Relaxed surfaces of KPZn4As2 (R-3m)

Miller indices refer to the conventional cell with roughly a = 4.1 Å, c = 33.8 Å. A slab's termination, or an adsorbate's site, needn't be the most stable one. Unless it was free, the lattice is the bulk crystal's, which may come from another functional.

A (10-14) slab (8 As, 4 K, 4 P and 16 Zn atoms), relaxed in r2SCAN+rVV10:
32
Lattice="4.101 0 0 0 12.3364 0 0 0 27.5738" pbc="T T F"
Zn 0 2.284 8.333
K 0 6.191 8.314
As 2.051 3.515 8.429
Zn 2.051 11.056 8.807
As 2.051 8.702 8.892
P 0 0.033 9.008
Zn 2.051 1.471 9.927
Zn 0 9.271 10.086
Zn 2.051 4.212 10.794
Zn 0 12.201 11.439
As 0 4.881 11.841
K 2.051 7.473 12.1
P 2.051 1.236 12.286
As 0 10.014 12.443
Zn 0 2.615 12.74
Zn 2.051 11.066 13.279
Zn 0 5.36 14.295
Zn 2.051 1.475 14.834
As 2.051 6.412 15.131
P 0 2.854 15.288
K 0 8.953 15.474
As 2.051 11.545 15.733
Zn 2.051 4.225 16.135
Zn 0 12.214 16.779
Zn 2.051 7.155 17.487
Zn 0 2.619 17.647
P 2.051 4.057 18.566
As 0 7.724 18.682
Zn 0 5.37 18.767
As 0 0.575 19.145
Zn 2.051 1.805 19.241
K 2.051 10.235 19.259

A (10-11) slab (12 As, 6 K, 6 P and 24 Zn atoms), relaxed in r2SCAN+rVV10 with the first 18 atoms held:
48
Lattice="8.202 0 0 -2.0505 11.4526 0 0 0 26.1577" pbc="T T F"
K 0 5.91 11.313
K 4.101 5.91 11.313
Zn 2.051 10.723 12.003
Zn 6.152 10.723 12.003
As 2.051 8.313 12.253
As 6.152 8.313 12.253
Zn 2.051 3.185 12.786
Zn 6.152 3.185 12.786
P 2.051 0.367 13.079
P 6.152 0.367 13.079
Zn 0 9.001 13.372
Zn 4.101 9.001 13.372
As 0 3.874 13.905
As 4.101 3.874 13.905
Zn 0 1.464 14.155
Zn 4.101 1.464 14.155
K 2.051 6.277 14.845
K 6.152 6.277 14.845
K 2.058 5.733 7.425
As -0.004 7.97 8.491
As 4.104 7.983 8.498
Zn 0.007 10.234 9.08
Zn 4.092 10.246 9.091
P 0.003 0.037 9.638
P 4.096 0.055 9.641
Zn -0.011 2.413 9.695
Zn 4.106 2.434 9.702
Zn 2.047 8.242 9.777
Zn 6.154 8.156 9.752
As 2.043 3.545 10.226
As 6.154 3.541 10.252
Zn 2.049 1.077 10.779
Zn 6.146 1.1 10.804
Zn 0.001 11.11 15.379
Zn 4.106 11.087 15.353
As 0.007 8.642 15.931
As 4.099 8.646 15.906
Zn 0.004 3.945 16.38
Zn 4.099 4.031 16.406
P 0.005 0.679 16.517
P 4.098 0.697 16.52
Zn 2.061 9.774 16.462
Zn 6.146 9.753 16.456
Zn 6.16 1.941 17.067
Zn 2.044 1.953 17.078
As 2.054 4.217 17.667
As 6.149 4.204 17.66
K -0.008 6.454 18.732

A (10-17) slab (8 As, 4 K, 4 P and 16 Zn atoms), relaxed in r2SCAN+rVV10 with the first 11 atoms held:
32
Lattice="4.101 0 0 -2.0505 14.0867 0 0 0 27.5098" pbc="T T F"
Zn 0 0.601 11.938
P 2.051 2.089 12.319
Zn 0 3.578 12.7
As 2.051 12.728 13.363
Zn 0 6.47 13.524
K 0 10.177 13.755
Zn 0 13.885 13.986
As 2.051 7.626 14.147
Zn 2.051 2.69 14.81
P 0 4.179 15.191
Zn 2.051 5.667 15.572
K 0 5.696 7.966
As 2.051 3.33 8.18
Zn 0 2.088 8.289
P 0 0.067 9.488
Zn 0 12.812 9.631
Zn 2.051 1.553 10.007
As 0 10.543 10.243
Zn 2.051 4.281 10.6
K 2.051 8.058 10.934
As 0 5.495 11.182
Zn 2.051 11.44 11.274
As 2.051 0.746 16.24
Zn 2.051 8.901 16.248
Zn 0 1.679 17.142
As 0 9.73 17.25
K 2.051 12.311 17.156
Zn 0 4.519 17.564
Zn 0 7.445 17.866
P 2.051 6.113 17.976
Zn 2.051 3.985 19.144
As 0 2.758 19.321
